Relaxed surfaces of Ca2CuAs2Ni (P-6m2)

Miller indices refer to the conventional cell with roughly a = 4.1 Å, c = 8.3 Å. A slab's termination, or an adsorbate's site, needn't be the most stable one. Unless it was free, the lattice is the bulk crystal's, which may come from another functional.

A (10-12) slab (10 As, 10 Ca, 5 Cu and 5 Ni atoms), relaxed in r2SCAN+rVV10 with the first 6 atoms held:
30
Lattice="4.0437 0 0 0 10.7826 0 0 0 26.5578" pbc="T T F"
As 0 0.084 12.835
Cu 2.022 5.475 12.835
Ca 2.022 2.375 13.257
Ca 0 7.817 13.301
As 0 4.717 13.723
Ni 2.022 10.108 13.723
As 0 4.545 7.633
Cu 2.022 9.854 7.568
Ca 2.022 6.727 7.947
Ca 0 1.583 8.122
As 0 9.217 8.214
Ni 2.022 3.762 8.355
Cu 0 7.76 10.097
As 2.022 2.343 10.204
Ca 0 4.635 10.618
Ca 2.022 10.083 10.661
As 2.022 7.003 11.031
Ni 0 1.585 11.08
Cu 0 3.206 15.496
As 2.022 8.563 15.474
Ca 0 0.069 15.931
Ca 2.022 5.566 15.957
As 2.022 2.447 16.384
Ni 0 7.811 16.438
Cu 2.022 0.93 18.21
As 0 6.311 18.2
Ca 0 3.209 18.543
Ca 2.022 8.715 18.578
Ni 2.022 5.673 18.858
As 0 0.149 19.013

A (11-24) slab (16 As, 16 Ca, 8 Cu and 8 Ni atoms), relaxed in r2SCAN+rVV10:
48
Lattice="7.0038 0 0 0 11.5159 0 0 0 25.1425" pbc="T T F"
As 1.211 7.411 7.358
As 5.895 1.541 7.604
Ca 6.961 4.335 7.591
Cu 6.003 7.112 7.695
Ca 0.093 10.151 7.66
Ni 1.102 1.303 7.756
Cu 2.223 5.858 8.799
Ni 4.718 0.047 8.876
As 4.561 5.789 8.873
Ca 3.517 2.878 8.976
Ca 3.45 8.685 9.002
As 2.415 0.031 9.079
Ca 7.002 1.498 10.44
As 1.162 4.412 10.351
Cu 5.798 4.436 10.366
Ca 0.004 7.321 10.418
Ni 1.166 10.159 10.449
As 5.815 10.173 10.426
Cu 2.318 2.998 11.823
Ca 3.475 5.902 11.829
Ca 3.514 0.088 11.883
As 4.667 3.003 11.851
Ni 4.646 8.748 11.851
As 2.327 8.761 11.884
As 1.165 1.57 13.292
Cu 5.82 1.576 13.32
Ca 0.012 4.485 13.259
Ni 1.144 7.341 13.292
As 5.829 7.328 13.258
Ca 6.977 10.187 13.313
Ca 3.5 3.075 14.703
As 2.313 5.916 14.717
Ni 4.668 5.93 14.694
Ca 3.506 8.768 14.725
Cu 2.297 0.137 14.777
As 4.664 0.161 14.791
As 5.917 4.543 16.064
Ca 6.952 7.404 16.141
Ca 0.016 1.695 16.167
Ni 1.216 4.527 16.266
Cu 5.725 10.231 16.343
As 1.06 10.3 16.269
Ni 4.604 3.271 17.387
Cu 2.501 8.977 17.447
As 2.393 3.033 17.539
Ca 3.595 5.938 17.483
Ca 3.459 0.238 17.551
As 4.713 8.678 17.784

A (0001) slab (8 As, 8 Ca, 4 Cu and 4 Ni atoms), relaxed in r2SCAN+rVV10 with the first 10 atoms held:
24
Lattice="4.0437 0 0 0 7.0038 0 0 0 31.4164" pbc="T T F"
As 2.022 1.167 13.625
Cu 0 2.335 13.625
As 0 4.669 13.625
Cu 2.022 5.837 13.625
Ca 0 0 15.708
Ca 2.022 3.502 15.708
Ni 2.022 1.167 17.724
As 0 2.335 17.724
Ni 0 4.669 17.724
As 2.022 5.837 17.724
Ca 0 0.036 7.843
Ni 2.022 1.181 9.454
Ni 0 4.669 9.495
As 2.022 5.815 9.524
As 0 2.356 9.551
Ca 2.022 3.499 11.517
Ca 0 0.003 11.551
Ca 2.022 3.519 19.709
Ca 0 6.983 19.744
As 2.022 1.152 21.703
Cu 0 2.314 21.721
Cu 2.022 5.87 21.925
As 0 4.696 21.984
Ca 2.022 3.366 23.484

A (10-13) slab (10 As, 10 Ca, 5 Cu and 5 Ni atoms), relaxed in r2SCAN+rVV10 with the first 10 atoms held:
30
Lattice="4.0437 0 0 2.0218 13.3259 0 0 0 25.586" pbc="T T F"
Ni 4.044 0.681 11.46
Ca 4.044 3.762 11.613
Cu 4.044 6.884 11.819
As 2.022 5.964 12.537
Ca 2.022 9.086 12.743
As 2.022 12.167 12.896
Ni 4.044 11.246 13.614
Ca 2.022 1.001 13.767
Cu 2.022 4.123 13.973
As 4.044 3.203 14.691
Cu 4.044 12.033 7.482
As 2.022 11.659 8.326
Ca 4.044 1.256 8.552
As 4.044 4.29 8.693
Ni 2.022 3.398 9.242
Ca 2.022 6.451 9.461
Cu 2.022 9.622 9.491
As 4.044 8.667 10.288
Ca 4.044 11.818 10.574
As 2.022 1.629 10.773
Ca 4.044 6.329 14.852
As 4.044 9.438 15.085
Ni 2.022 8.54 15.931
Ca 2.022 11.665 15.875
Cu 4.044 1.335 16.182
As 2.022 0.385 16.842
Ca 2.022 3.461 16.933
As 2.022 6.531 17.167
Ni 4.044 5.804 17.787
Ca 4.044 8.577 17.888
